Relaxed structures from a DFT study of these cases:
- the reaction Zr(hfac)2* + F* + Hhfac(g) → Zr(hfac)3* + HF(g) at a top Zr atom (originally bonded to already come out onto the surface, 6.4 Å from its site, and has 6 F) on fluorinated monoclinic ZrO2(-111), with 18.0 F per nm²
- the reaction Zr(hfac)3* + F* → Zr vacancy + ZrF(hfac)3(g) at a top Zr atom (originally bonded to already come out onto the surface, 6.4 Å from its site, and has 6 F) on fluorinated monoclinic ZrO2(-111), with 18.0 F per nm²
- the reaction Zr* + 4 F* → Zr vacancy + ZrF4(g) at a top Zr atom (originally bonded to already come out onto the surface, 6.4 Å from its site, and has 6 F) on fluorinated monoclinic ZrO2(-111), with 18.0 F per nm²
- the reaction Zr* + 4 F* + 3 Hhfac(g) → Zr vacancy + ZrF(hfac)3(g) + 3 HF(g) at a top Zr atom (originally bonded to already come out onto the surface, 6.4 Å from its site, and has 6 F) on fluorinated monoclinic ZrO2(-111), with 18.0 F per nm²
- a top Zr atom (originally bonded to already come out onto the surface, 6.4 Å from its site, and has 6 F) carrying 2 hfac (the surface has 2 F fewer) on fluorinated monoclinic ZrO2(-111), with 18.0 F per nm²
- a top Zr atom (originally bonded to already come out onto the surface, 6.4 Å from its site, and has 6 F) carrying 3 hfac (the surface has 3 F fewer) on fluorinated monoclinic ZrO2(-111), with 18.0 F per nm²

They can include metastable forms and reference structures, such as a clean host or a free molecule. Learned potentials proposed many of the starting structures, and made any amorphous part.

A slab (C15F63H3O54Zr36), relaxed in r2SCAN+rVV10 with the first 48 atoms held:
171
Lattice="11.9703 0 0 -4.9808 11.1149 0 0 0 30" pbc="T T F"
F 9.416 1.998 6.005
F 3.769 5.708 6.004
F -1.879 9.416 6
F 6.556 1.361 6.582
F 0.907 5.067 6.582
F 7.224 8.771 6.582
F 2.499 2.951 6.812
F 8.819 6.657 6.812
F 3.168 10.36 6.813
F -0.054 2.424 6.918
F 6.268 6.127 6.92
F 0.618 9.832 6.919
F 1.662 0.015 7.116
F 7.983 3.722 7.116
F 2.332 7.427 7.116
F 10.669 0.321 7.457
F 5.018 4.027 7.457
F -0.633 7.733 7.457
Zr 9.733 2.516 7.792
Zr 4.082 6.221 7.793
Zr -1.568 9.925 7.79
O 4.276 0.652 7.855
O -1.375 4.358 7.854
O 4.945 8.062 7.856
Zr 6.382 0.217 8.083
Zr 0.73 3.923 8.081
Zr 7.05 7.628 8.082
Zr 3.832 2.529 8.253
Zr -1.818 6.235 8.253
Zr 4.502 9.94 8.254
F 8.421 0.907 8.529
F 2.77 4.612 8.528
F -2.88 8.319 8.529
Zr 0.496 0.382 8.725
Zr 6.815 4.087 8.724
Zr 1.165 7.793 8.724
F 1.828 2.098 8.913
F 8.149 5.802 8.914
F 2.499 9.507 8.915
O 5.924 2.207 8.965
O 0.273 5.912 8.964
O 6.593 9.617 8.966
O -0.662 2.122 9.224
O 5.658 5.827 9.225
O 0.008 9.533 9.225
O 8.57 3.279 9.473
O 2.92 6.984 9.473
O -2.73 10.69 9.473
O 3.835 2.995 10.196
O -1.819 6.609 10.219
O 4.534 10.392 10.18
O 6.606 0.249 10.492
O 0.979 3.909 10.502
O 7.371 7.643 10.53
O 0.243 0.275 10.822
O 6.543 4.021 10.836
O 0.888 7.72 10.83
Zr 5.502 2.045 11.144
Zr -0.064 5.7 11.122
Zr 6.233 9.413 11.122
O 4.933 7.867 11.186
O 4.205 0.462 11.333
Zr -0.324 2.299 11.331
Zr 6.053 6.071 11.34
Zr 0.369 9.78 11.347
O 9.666 1.743 11.498
O -1.346 4.114 11.511
Zr 2.963 7.255 11.512
Zr 8.589 3.576 11.551
O 4.12 5.452 11.628
O -1.595 9.157 11.606
Zr -2.715 10.954 11.568
Zr 8.392 0.187 11.666
Zr 2.767 3.89 11.781
Zr -2.872 7.551 11.792
O 2.443 9.359 11.995
O 1.718 1.984 12.12
O 8.104 5.613 12.125
O 7.271 1.993 12.321
O 1.715 5.687 12.26
O -4.001 9.368 12.417
O 5.154 10.331 12.642
O 4.396 2.87 12.689
O -1.1 6.662 12.659
O -0.439 1.473 13.405
O 6.142 6.581 13.398
O 0.538 10.206 13.419
O 3.529 7.699 13.524
O 8.781 3.67 13.639
O -2.482 11.091 13.745
O 8.184 0.158 13.835
F 6.273 4.007 13.927
O 2.355 3.724 14.01
O -3.157 7.355 13.961
F 1.02 7.558 14.052
Zr 2.332 9.335 14.11
Zr 1.408 1.781 14.231
F 0.103 5.063 14.299
Zr 7.845 5.454 14.305
Zr 10.38 0.061 14.438
F 5.683 1.52 14.554
Zr 7.783 2.157 14.558
Zr -1.052 6.902 14.617
F 6.39 8.973 14.611
Zr 4.39 3.438 14.69
Zr -3.392 9.317 14.757
O 4.065 5.427 14.856
Zr 4.961 7.271 14.878
O -1.317 8.861 14.897
Zr 1.958 5.646 15.039
Zr -0.588 10.816 15.157
F 3.322 1.729 15.321
F 4.16 9.46 15.273
F -4.642 11.093 15.301
O 9.533 1.513 15.534
F -2.344 5.56 15.455
F 0.606 2.599 15.767
F 7.742 3.859 15.816
F 6.597 6.231 15.798
F 1.238 9.737 15.766
F 2.907 7.36 15.899
F 0.327 6.575 16.158
F -2.412 10.575 16.172
F 8.188 8.421 16.403
F 7.307 1.413 16.452
F 5.138 3.329 16.452
F 2.16 4.648 16.627
F 4.849 0.296 16.902
F 5.436 8.175 17.107
Zr 8.98 1.666 17.744
O 4.591 10.63 17.703
O 11.226 1.379 17.836
F 2.46 1.779 17.903
O 9.833 3.619 17.867
F -1.907 6.307 17.958
F 6.011 5.184 18.284
C 0.146 2.075 18.377
C -1.105 4.106 18.423
C 5.032 8.407 18.418
F 1.343 0.036 18.56
O 7.528 3.026 18.552
F 3.853 7.818 18.558
O 7.466 0.356 18.738
C 1.469 1.353 18.694
C 0.047 3.418 18.744
F 0.815 9.384 18.726
C 4.922 9.92 18.686
C -1.242 5.573 18.855
C 6.338 2.936 18.971
C 6.293 0.553 19.142
F -0.056 6.147 19.074
H 0.878 3.919 19.216
F 4.322 4.192 19.209
C 5.658 4.291 19.206
F 5.919 7.811 19.189
C 5.653 1.779 19.288
H 4.627 1.822 19.614
C 0.586 10.386 19.576
F -0.734 10.556 19.688
O 9.565 1.485 19.81
F 1.834 1.609 19.967
F -1.94 5.608 20.003
C 5.139 10.297 20.009
F 6.034 4.773 20.407
C 9.948 0.484 20.468
H 5.458 9.545 20.713
F 1.059 10.012 20.783
C 10.262 0.813 21.935
F -0.701 1.695 21.983
F 9.194 1.362 22.519
F 5.637 10.848 22.638

A slab (C15F63H3O54Zr36), relaxed in r2SCAN+rVV10 with the first 48 atoms held:
171
Lattice="11.9703 0 0 -4.9808 11.1149 0 0 0 30" pbc="T T F"
F 9.416 1.998 6.005
F 3.769 5.708 6.004
F -1.879 9.416 6
F 6.556 1.361 6.582
F 0.907 5.067 6.582
F 7.224 8.771 6.582
F 2.499 2.951 6.812
F 8.819 6.657 6.812
F 3.168 10.36 6.813
F -0.054 2.424 6.918
F 6.268 6.127 6.92
F 0.618 9.832 6.919
F 1.662 0.015 7.116
F 7.983 3.722 7.116
F 2.332 7.427 7.116
F 10.669 0.321 7.457
F 5.018 4.027 7.457
F -0.633 7.733 7.457
Zr 9.733 2.516 7.792
Zr 4.082 6.221 7.793
Zr -1.568 9.925 7.79
O 4.276 0.652 7.855
O -1.375 4.358 7.854
O 4.945 8.062 7.856
Zr 6.382 0.217 8.083
Zr 0.73 3.923 8.081
Zr 7.05 7.628 8.082
Zr 3.832 2.529 8.253
Zr -1.818 6.235 8.253
Zr 4.502 9.94 8.254
F 8.421 0.907 8.529
F 2.77 4.612 8.528
F -2.88 8.319 8.529
Zr 0.496 0.382 8.725
Zr 6.815 4.087 8.724
Zr 1.165 7.793 8.724
F 1.828 2.098 8.913
F 8.149 5.802 8.914
F 2.499 9.507 8.915
O 5.924 2.207 8.965
O 0.273 5.912 8.964
O 6.593 9.617 8.966
O -0.662 2.122 9.224
O 5.658 5.827 9.225
O 0.008 9.533 9.225
O 8.57 3.279 9.473
O 2.92 6.984 9.473
O -2.73 10.69 9.473
O 3.845 3.004 10.196
O -1.818 6.612 10.218
O 4.528 10.394 10.177
O 6.608 0.251 10.497
O 0.981 3.917 10.507
O 7.372 7.653 10.526
O 0.246 0.274 10.812
O 6.543 4.019 10.839
O 0.883 7.713 10.826
Zr -0.069 5.699 11.126
Zr 6.231 9.417 11.113
Zr 5.512 2.051 11.157
O 4.93 7.867 11.163
O 4.21 0.463 11.32
Zr -0.318 2.296 11.332
Zr 6.05 6.075 11.337
Zr 0.365 9.778 11.334
O 9.667 1.744 11.521
O -1.347 4.112 11.516
Zr 2.96 7.262 11.51
Zr 8.587 3.575 11.567
O 4.12 5.457 11.643
O -1.596 9.158 11.603
Zr -2.711 10.962 11.555
Zr 8.382 0.182 11.681
Zr 2.772 3.886 11.776
Zr -2.88 7.555 11.787
O 2.412 9.352 12.009
O 1.755 1.978 12.094
O 8.087 5.633 12.118
O 7.282 1.994 12.342
O 1.714 5.691 12.282
O -3.997 9.388 12.431
O 5.15 10.322 12.617
O 4.39 2.86 12.701
O -1.13 6.648 12.657
O -0.364 1.444 13.346
O 6.133 6.611 13.4
O 0.511 10.225 13.421
O 3.561 7.743 13.495
O 8.732 3.732 13.655
O 8.139 0.092 13.827
O -2.412 11.099 13.757
F 6.22 4.084 13.912
O 2.349 3.729 14.005
O -3.174 7.362 13.965
F 0.972 7.57 13.983
Zr 2.327 9.32 14.141
Zr 1.424 1.79 14.229
F 0.053 5.049 14.29
Zr 7.811 5.469 14.309
Zr 10.397 0.059 14.398
F 5.686 1.543 14.576
Zr 7.849 2.136 14.622
Zr -1.085 6.9 14.61
F 6.399 8.954 14.64
Zr 4.388 3.474 14.699
Zr -3.378 9.321 14.752
O 4.03 5.47 14.886
Zr 4.953 7.298 14.87
O -1.321 8.874 14.856
Zr 1.917 5.663 14.983
Zr -0.596 10.847 15.06
O 9.618 1.6 15.236
F -4.586 11.079 15.235
F 4.186 9.495 15.321
F 3.328 1.744 15.35
F -2.399 5.612 15.527
F 0.592 2.534 15.778
F 6.57 6.269 15.823
F 2.772 7.479 15.769
F 1.146 9.749 15.782
F 7.65 3.818 15.851
F 0.315 6.594 16.119
F -2.321 10.574 16.218
F 7.366 1.029 16.427
F -3.796 8.474 16.417
F 5.099 3.34 16.469
F 2.101 4.678 16.581
F 4.979 0.479 16.889
F 4.917 8.029 17.276
F 11.325 0.328 17.595
F -1.399 7.861 17.749
F 8.392 5.623 18.101
O 2.794 9.603 18.065
Zr 6.628 0.433 18.308
F 6.312 5.057 18.345
F 3.511 6.675 18.253
H 10.033 3.756 18.41
C 9.606 1.651 18.52
F -0.039 2.21 18.497
C 9.271 2.995 18.464
C 4.26 7.747 18.469
O 8.812 0.677 18.578
C 11.069 1.208 18.589
O 6.953 2.536 18.625
C 7.925 3.334 18.568
O 0.3 9.819 18.701
C 7.549 4.812 18.752
C 3.413 8.958 18.941
C -1.473 8.317 19.01
C -0.899 9.74 19.083
F 2.679 2.959 19.282
F 5.214 7.442 19.334
O 4.957 1.313 19.363
F -2.745 8.252 19.403
C -1.704 10.768 19.56
F 11.285 0.56 19.746
C 3.802 0.934 19.681
F -0.752 7.492 19.782
H -2.719 10.567 19.86
F 7.625 5.113 20.065
C 2.94 2.071 20.247
C 3.415 9.154 20.326
O 2.043 11.091 20.362
F 1.775 1.628 20.738
C 2.723 10.193 20.928
H 3.978 8.481 20.95
F 3.591 2.699 21.23
C 2.775 10.347 22.454
F 8.446 0.337 22.768
F 1.54 10.471 22.947
F 3.362 9.305 23.053

A slab (C15F63H3O54Zr36), relaxed in r2SCAN+rVV10 with the first 48 atoms held:
171
Lattice="11.9703 0 0 -4.9808 11.1149 0 0 0 30" pbc="T T F"
F 9.416 1.998 6.005
F 3.769 5.708 6.004
F -1.879 9.416 6
F 6.556 1.361 6.582
F 0.907 5.067 6.582
F 7.224 8.771 6.582
F 2.499 2.951 6.812
F 8.819 6.657 6.812
F 3.168 10.36 6.813
F -0.054 2.424 6.918
F 6.268 6.127 6.92
F 0.618 9.832 6.919
F 1.662 0.015 7.116
F 7.983 3.722 7.116
F 2.332 7.427 7.116
F 10.669 0.321 7.457
F 5.018 4.027 7.457
F -0.633 7.733 7.457
Zr 9.733 2.516 7.792
Zr 4.082 6.221 7.793
Zr -1.568 9.925 7.79
O 4.276 0.652 7.855
O -1.375 4.358 7.854
O 4.945 8.062 7.856
Zr 6.382 0.217 8.083
Zr 0.73 3.923 8.081
Zr 7.05 7.628 8.082
Zr 3.832 2.529 8.253
Zr -1.818 6.235 8.253
Zr 4.502 9.94 8.254
F 8.421 0.907 8.529
F 2.77 4.612 8.528
F -2.88 8.319 8.529
Zr 0.496 0.382 8.725
Zr 6.815 4.087 8.724
Zr 1.165 7.793 8.724
F 1.828 2.098 8.913
F 8.149 5.802 8.914
F 2.499 9.507 8.915
O 5.924 2.207 8.965
O 0.273 5.912 8.964
O 6.593 9.617 8.966
O -0.662 2.122 9.224
O 5.658 5.827 9.225
O 0.008 9.533 9.225
O 8.57 3.279 9.473
O 2.92 6.984 9.473
O -2.73 10.69 9.473
O 3.844 2.987 10.197
O -1.811 6.62 10.213
O 4.526 10.395 10.184
O 6.623 0.247 10.504
O 0.987 3.918 10.522
O 7.357 7.654 10.528
O 0.245 0.28 10.807
O 6.54 4.017 10.843
O 0.892 7.717 10.834
Zr -0.072 5.701 11.139
Zr 6.206 9.429 11.128
Zr 5.523 2.045 11.158
O 4.924 7.864 11.21
O 4.212 0.456 11.302
Zr -0.324 2.298 11.332
Zr 0.391 9.776 11.317
Zr 6.046 6.079 11.374
O 9.669 1.752 11.499
O -1.351 4.121 11.505
Zr 2.968 7.254 11.525
Zr -2.699 10.967 11.524
Zr 8.578 3.573 11.564
O 4.113 5.435 11.632
O -1.588 9.165 11.611
Zr 8.408 0.194 11.716
Zr 2.781 3.872 11.773
Zr -2.875 7.551 11.752
O 2.478 9.35 12.007
O 1.746 1.953 12.099
O 8.095 5.633 12.1
O 7.279 1.99 12.343
O 1.701 5.691 12.313
O -3.993 9.404 12.395
O 4.388 2.806 12.712
O -1.138 6.671 12.656
O 5.17 10.331 12.65
O -0.407 1.484 13.369
O 6.132 6.602 13.431
O 0.573 10.248 13.352
O 8.75 3.719 13.647
O 3.415 7.569 13.556
O -2.411 11.078 13.804
O 8.201 0.168 13.89
O 2.363 3.749 13.946
F 6.218 4.049 13.854
O -3.184 7.382 13.941
F 0.903 7.674 13.944
Zr 2.335 9.31 14.11
Zr 1.404 1.845 14.214
F 0.048 5.127 14.273
Zr 7.786 5.489 14.282
Zr 10.403 0.092 14.486
Zr -1.096 6.96 14.619
F 6.413 8.983 14.61
Zr -3.435 9.329 14.59
F 5.737 1.528 14.684
Zr 7.837 2.207 14.655
Zr 4.385 3.496 14.704
Zr 1.964 5.785 14.793
O 4.078 5.462 14.872
O -1.39 8.967 14.907
Zr 4.944 7.309 15.037
Zr -0.573 10.889 14.95
F 4.148 9.378 15.137
F 0.533 0.045 15.21
F 3.309 1.741 15.31
O 9.62 1.683 15.412
F -2.38 5.624 15.474
F 0.501 2.668 15.676
F 1.236 9.954 15.727
F 7.593 3.959 15.782
F 6.663 6.352 15.83
F 2.772 7.464 15.82
F 0.324 6.707 16.062
F 2.03 4.739 16.38
F -3.645 8.848 16.423
F 5.079 3.286 16.467
F 5.463 10.775 16.52
F 7.524 1.49 16.628
F -0.939 10.91 16.815
O 5.126 8.052 17.118
F 4.315 5.639 17.517
Zr 9.399 1.104 17.644
F 2.192 1.831 17.783
O 9.355 3.276 17.754
F 8.337 5.696 17.888
O 3.015 10.453 17.93
O -0.549 1.681 18.032
F -1.646 6.545 18.049
C -1.823 4.167 18.155
F 2.189 7.968 18.215
F 0.228 8.886 18.214
C 0.073 2.736 18.349
C 5.092 7.716 18.328
C -0.47 4.004 18.44
C -2.448 5.542 18.456
C 4.788 6.225 18.62
C 1.536 2.491 18.744
H 0.135 4.845 18.739
C 2.08 10.287 18.747
C 1.427 8.886 18.803
F 2.192 3.623 19.004
F 5.894 5.579 19
O 5.259 10.817 19.043
O 8.319 1.651 19.372
C 5.305 8.45 19.5
F 3.875 6.082 19.587
C 6.563 0.099 19.673
F 9.373 5.662 19.785
C 5.395 9.814 19.776
C 7.251 1.263 19.936
F 1.562 1.731 19.85
F 1.251 8.514 20.084
H 0.717 10.96 20.264
H 5.352 7.829 20.385
F 6.785 3.458 20.65
C 6.788 2.189 21.064
F 11.538 0.029 21.347
C 5.605 10.213 21.254
F 5.558 1.883 21.493
F 4.458 10.745 21.719
F 7.629 2.091 22.103
F 5.937 9.195 22.051

A slab (C15F63H3O54Zr36), relaxed in r2SCAN+rVV10 with the first 48 atoms held:
171
Lattice="11.9703 0 0 -4.9808 11.1149 0 0 0 30" pbc="T T F"
F 9.416 1.998 6.005
F 3.769 5.708 6.004
F -1.879 9.416 6
F 6.556 1.361 6.582
F 0.907 5.067 6.582
F 7.224 8.771 6.582
F 2.499 2.951 6.812
F 8.819 6.657 6.812
F 3.168 10.36 6.813
F -0.054 2.424 6.918
F 6.268 6.127 6.92
F 0.618 9.832 6.919
F 1.662 0.015 7.116
F 7.983 3.722 7.116
F 2.332 7.427 7.116
F 10.669 0.321 7.457
F 5.018 4.027 7.457
F -0.633 7.733 7.457
Zr 9.733 2.516 7.792
Zr 4.082 6.221 7.793
Zr -1.568 9.925 7.79
O 4.276 0.652 7.855
O -1.375 4.358 7.854
O 4.945 8.062 7.856
Zr 6.382 0.217 8.083
Zr 0.73 3.923 8.081
Zr 7.05 7.628 8.082
Zr 3.832 2.529 8.253
Zr -1.818 6.235 8.253
Zr 4.502 9.94 8.254
F 8.421 0.907 8.529
F 2.77 4.612 8.528
F -2.88 8.319 8.529
Zr 0.496 0.382 8.725
Zr 6.815 4.087 8.724
Zr 1.165 7.793 8.724
F 1.828 2.098 8.913
F 8.149 5.802 8.914
F 2.499 9.507 8.915
O 5.924 2.207 8.965
O 0.273 5.912 8.964
O 6.593 9.617 8.966
O -0.662 2.122 9.224
O 5.658 5.827 9.225
O 0.008 9.533 9.225
O 8.57 3.279 9.473
O 2.92 6.984 9.473
O -2.73 10.69 9.473
O 3.837 2.998 10.195
O -1.817 6.609 10.221
O 4.536 10.397 10.177
O 6.607 0.252 10.49
O 0.983 3.916 10.511
O 7.371 7.643 10.529
O 0.241 0.274 10.82
O 6.544 4.022 10.834
O 0.888 7.716 10.831
Zr 5.505 2.046 11.148
Zr -0.065 5.702 11.129
Zr 6.233 9.411 11.119
O 4.928 7.867 11.176
O 4.201 0.46 11.314
Zr -0.325 2.299 11.33
Zr 6.052 6.07 11.339
Zr 0.365 9.785 11.344
O 9.668 1.744 11.495
O -1.346 4.115 11.514
Zr 2.963 7.259 11.509
Zr 8.586 3.573 11.556
O 4.12 5.452 11.629
O -1.596 9.158 11.609
Zr -2.715 10.957 11.567
Zr 8.39 0.194 11.662
Zr 2.774 3.884 11.782
Zr -2.873 7.554 11.793
O 2.439 9.366 11.984
O 1.712 1.979 12.119
O 8.105 5.611 12.125
O 7.276 1.997 12.324
O 1.719 5.691 12.289
O -4.001 9.373 12.419
O 5.143 10.316 12.636
O 4.388 2.841 12.688
O -1.106 6.665 12.661
O -0.441 1.457 13.399
O 6.158 6.632 13.382
O 0.537 10.242 13.41
O 3.51 7.705 13.52
O 8.791 3.669 13.656
O -2.474 11.096 13.749
O 8.191 0.166 13.831
F 6.247 4.061 13.845
O 2.365 3.721 13.987
O -3.154 7.364 13.964
F 1.008 7.594 14.015
Zr 2.33 9.358 14.094
Zr 1.409 1.794 14.231
F 0.088 5.071 14.283
Zr 7.831 5.467 14.296
Zr 10.401 0.034 14.429
F 5.716 1.555 14.591
Zr 7.818 2.162 14.594
Zr -1.051 6.91 14.619
F 6.388 9.015 14.606
Zr 4.405 3.456 14.691
O 4.079 5.443 14.795
Zr -3.38 9.331 14.752
Zr 1.973 5.678 14.945
Zr 4.959 7.285 14.863
O -1.307 8.872 14.895
Zr -0.586 10.835 15.16
F 0.358 0.001 15.311
F 3.324 1.74 15.326
F 4.146 9.465 15.279
F -2.354 5.586 15.491
O 9.531 1.447 15.572
F 0.545 2.652 15.707
F 7.645 3.912 15.766
F 6.577 6.232 15.786
F 1.25 9.773 15.75
F 2.929 7.347 15.899
F 0.378 6.602 16.11
F -2.401 10.573 16.184
F 8.18 8.438 16.4
F 7.314 1.537 16.531
F 5.099 3.384 16.468
F 2.167 4.65 16.526
F 4.859 0.298 16.912
F 5.504 8.159 17.014
O 9.394 3.583 17.718
O 4.976 10.622 17.692
Zr 9.017 1.511 17.787
F 2.016 1.585 17.825
O -0.734 1.758 17.952
F -1.49 6.759 17.953
F 8.473 5.948 18.069
C -1.718 4.381 18.187
C -0.017 2.718 18.334
F 1.139 8.879 18.306
C 5.291 8.359 18.368
C -0.415 4.047 18.504
C -2.253 5.793 18.499
O 2.659 11.069 18.539
F 4.126 7.791 18.65
C 5.238 9.865 18.668
C 1.399 2.302 18.762
O 7.524 2.607 18.946
H 0.277 4.786 18.877
F 6.255 7.722 19.001
F 2.169 3.342 19.08
C 1.53 11.087 19.102
F 5.478 4.478 19.153
C 0.934 9.692 19.341
C 6.421 2.333 19.483
C 5.835 1.08 19.594
F -0.377 9.732 19.594
F -2.236 5.979 19.829
O 9.632 1.316 19.864
F 1.285 1.523 19.861
C 5.404 10.19 20.006
H 4.868 0.966 20.054
C 5.731 3.563 20.092
F 1.547 9.147 20.414
C 10.121 0.352 20.499
F 4.578 3.251 20.697
H 5.73 9.423 20.691
F 6.54 4.121 21.006
C 10.381 0.661 21.981
F 11.1 1.778 22.097
F 9.211 0.846 22.609
F 6.053 10.785 22.598

A slab (C15F63H3O54Zr36), relaxed in r2SCAN+rVV10 with the first 48 atoms held:
171
Lattice="11.9703 0 0 -4.9808 11.1149 0 0 0 30" pbc="T T F"
F 9.416 1.998 6.005
F 3.769 5.708 6.004
F -1.879 9.416 6
F 6.556 1.361 6.582
F 0.907 5.067 6.582
F 7.224 8.771 6.582
F 2.499 2.951 6.812
F 8.819 6.657 6.812
F 3.168 10.36 6.813
F -0.054 2.424 6.918
F 6.268 6.127 6.92
F 0.618 9.832 6.919
F 1.662 0.015 7.116
F 7.983 3.722 7.116
F 2.332 7.427 7.116
F 10.669 0.321 7.457
F 5.018 4.027 7.457
F -0.633 7.733 7.457
Zr 9.733 2.516 7.792
Zr 4.082 6.221 7.793
Zr -1.568 9.925 7.79
O 4.276 0.652 7.855
O -1.375 4.358 7.854
O 4.945 8.062 7.856
Zr 6.382 0.217 8.083
Zr 0.73 3.923 8.081
Zr 7.05 7.628 8.082
Zr 3.832 2.529 8.253
Zr -1.818 6.235 8.253
Zr 4.502 9.94 8.254
F 8.421 0.907 8.529
F 2.77 4.612 8.528
F -2.88 8.319 8.529
Zr 0.496 0.382 8.725
Zr 6.815 4.087 8.724
Zr 1.165 7.793 8.724
F 1.828 2.098 8.913
F 8.149 5.802 8.914
F 2.499 9.507 8.915
O 5.924 2.207 8.965
O 0.273 5.912 8.964
O 6.593 9.617 8.966
O -0.662 2.122 9.224
O 5.658 5.827 9.225
O 0.008 9.533 9.225
O 8.57 3.279 9.473
O 2.92 6.984 9.473
O -2.73 10.69 9.473
O 3.84 2.946 10.208
O -1.818 6.646 10.21
O 4.529 10.375 10.198
O 6.669 0.235 10.541
O 1 3.951 10.534
O 7.338 7.631 10.579
O 0.227 0.302 10.83
O 6.554 4.002 10.82
O 0.891 7.698 10.839
Zr 5.546 2.022 11.139
Zr -0.127 5.747 11.159
Zr 6.234 9.436 11.167
O 4.248 0.471 11.304
Zr -0.26 2.358 11.285
O -1.403 4.148 11.345
O 4.915 7.868 11.293
Zr 0.387 9.777 11.346
Zr 6.031 6.067 11.359
Zr 8.618 3.545 11.485
Zr 2.969 7.251 11.507
O 9.747 1.746 11.597
O 4.054 5.44 11.554
O -1.574 9.154 11.572
Zr -2.692 10.98 11.562
Zr 8.473 0.135 11.768
Zr 2.793 3.837 11.797
Zr -2.847 7.578 11.817
O 1.743 1.918 12.081
O 8.078 5.563 12.116
O 2.458 9.287 12.055
O 7.347 1.99 12.339
O 1.667 5.673 12.383
O -3.961 9.409 12.382
O 4.556 3.006 12.69
O -1.177 6.591 12.707
O 5.183 10.309 12.691
F -0.221 2.695 13.375
O 5.99 6.368 13.432
O 0.461 10.127 13.394
O 2.706 0.096 13.675
F 8.824 3.708 13.679
O 3.26 7.39 13.658
O 2.44 3.737 13.95
O -3.281 7.424 13.93
O 3.098 11.083 13.883
F 0.765 7.569 14.132
Zr 7.68 5.531 14.209
Zr 2.143 9.22 14.16
Zr 1.422 1.752 14.32
O 0.2 0.107 14.394
Zr 7.521 1.963 14.545
Zr 2.07 5.747 14.509
O 5.596 1.412 14.573
F 6.232 8.81 14.629
F 9.731 1.708 14.721
Zr 4.577 3.34 14.722
O 6.578 3.827 14.657
F 0.086 5.256 14.661
Zr -3.535 9.475 14.676
Zr -1.273 6.987 14.784
O -1.483 8.985 14.833
Zr 5.224 10.868 14.751
O 4.048 5.302 15.138
Zr -0.661 10.912 15.09
Zr 4.865 7.167 15.21
F 3.933 9.212 15.341
F 3.251 1.87 15.432
F 9.369 5.516 15.465
F 6.698 6.293 15.839
F 1.063 9.798 15.804
F 0.666 2.382 15.946
F 2.501 7.198 15.925
F -2.608 10.828 16.067
F 7.775 1.075 16.242
F 8.115 8.579 16.331
F -0.47 7.033 16.523
F 1.607 4.754 16.632
F 5.577 10.727 16.619
F 5.033 3.117 16.781
F 4.799 0.568 16.965
F 4.888 7.483 17.079
F 9.354 3.028 17.41
C 1.491 4.772 18.053
F 0.555 3.901 18.342
F 1.11 5.981 18.389
F 2.316 8.528 18.435
O 7.017 2.195 18.512
O 3.101 3.141 18.527
Zr 4.91 1.945 18.618
C 9.354 2.374 18.584
C 2.873 4.387 18.568
F 10.457 1.633 18.652
F -4.233 10.592 18.73
C 8.073 1.543 18.752
O 3.208 0.605 18.907
F 6.974 6.348 18.932
H 3.386 6.432 18.936
C 3.718 5.407 18.951
F -2.713 9.057 18.951
C 8.132 0.224 19.159
O 5.771 0.013 19.287
O 5.533 3.954 19.346
C 5.024 5.094 19.341
C 1.95 10.654 19.347
H 4.099 10.834 19.273
F 9.403 3.296 19.558
C 2.03 9.141 19.599
C -3.318 10.086 19.553
C 5.979 6.207 19.811
C 2.722 0.03 19.905
F 5.358 7.382 19.946
F 0.884 8.651 20.06
F 3.002 8.836 20.47
F -3.945 9.62 20.645
O 4.659 1.947 20.733
F 6.508 5.876 20.995
C 3.075 0.252 21.241
C 4.021 1.212 21.547
H -2.391 10.814 22.027
C 4.395 1.484 23.007
F 5.695 1.217 23.195
F 4.186 2.771 23.305
F 3.69 0.737 23.863
